Relaxed crystal structures

CaRu2B2 (Fddd), relaxed in r2SCAN:
{"group": "Fddd", "origin": 2, "cell": {"a": 6.398, "b": 9.187, "c": 9.842}, "sites": [["Ca", "8a", 0.125, 0.125, 0.125], ["Ru", "16g", 0.125, 0.125, 0.4887], ["B", "16f", 0.125, 0.4455, 0.125]]}

AcRu2B2 (Fddd), relaxed in r2SCAN:
{"group": "Fddd", "origin": 2, "cell": {"a": 6.452, "b": 9.392, "c": 10.38}, "sites": [["Ac", "8a", 0.125, 0.125, 0.125], ["Ru", "16g", 0.125, 0.125, 0.4897], ["B", "16f", 0.125, 0.4521, 0.125]]}

BaRu2B2 (Fddd), relaxed in r2SCAN:
{"group": "Fddd", "origin": 2, "cell": {"a": 6.407, "b": 9.635, "c": 10.352}, "sites": [["Ba", "8a", 0.125, 0.125, 0.125], ["Ru", "16g", 0.125, 0.125, 0.4905], ["B", "16f", 0.125, 0.4592, 0.125]]}

BaThRu4B4 (F222), relaxed in r2SCAN:
{"group": "F222", "cell": {"a": 6.445, "b": 9.257, "c": 10.284}, "sites": [["Ba", "4a", 0, 0, 0], ["Th", "4d", 0.75, 0.75, 0.75], ["Ru", "8g", 0, 0, 0.3637], ["Ru", "8h", 0.25, 0.25, 0.3853], ["B", "8f", 0, 0.3244, 0], ["B", "8i", 0.25, 0.4244, 0.25]]}

BaRu4B4 (P42/n), relaxed in r2SCAN:
{"group": "P4_2/n", "origin": 2, "cell": {"a": 7.696, "c": 3.973}, "sites": [["Ba", "2b", 0.25, 0.25, 0.75], ["Ru", "8g", 0.6059, 0.144, 0.1424], ["B", "8g", 0.5388, 0.4169, 0.1428]]}

AcRu4B4 (P42/n), relaxed in r2SCAN:
{"group": "P4_2/n", "origin": 2, "cell": {"a": 7.66, "c": 3.984}, "sites": [["Ac", "2b", 0.25, 0.25, 0.75], ["Ru", "8g", 0.6065, 0.1437, 0.1444], ["B", "8g", 0.5374, 0.4155, 0.1435]]}

BaRu2B2 (I4/mmm), relaxed in r2SCAN:
{"group": "I4/mmm", "cell": {"a": 4.039, "c": 11.083}, "sites": [["Ba", "2a", 0, 0, 0], ["Ru", "4d", 0, 0.5, 0.25], ["B", "4e", 0, 0, 0.3001]]}

AcRu2B2 (I4/mmm), relaxed in r2SCAN:
{"group": "I4/mmm", "cell": {"a": 4.056, "c": 10.299}, "sites": [["Ac", "2a", 0, 0, 0], ["Ru", "4d", 0, 0.5, 0.25], ["B", "4e", 0, 0, 0.3085]]}

Ac2CoRu3B4 (C2), relaxed in r2SCAN:
{"group": "C2", "cell": {"a": 6.262, "b": 10.44, "c": 5.539, "beta": 122.9}, "sites": [["Ac", "2a", 0, 0, 0], ["Ac", "2b", 0, 0.7537, 0.5], ["Co", "2a", 0, 0.3716, 0], ["Ru", "2a", 0, 0.6349, 0], ["Ru", "2b", 0, 0.3848, 0.5], ["Ru", "2b", 0, 0.1171, 0.5], ["B", "4c", 0.6715, 1.0007, 0.3395], ["B", "4c", 0.3348, 0.7535, 0.153]]}
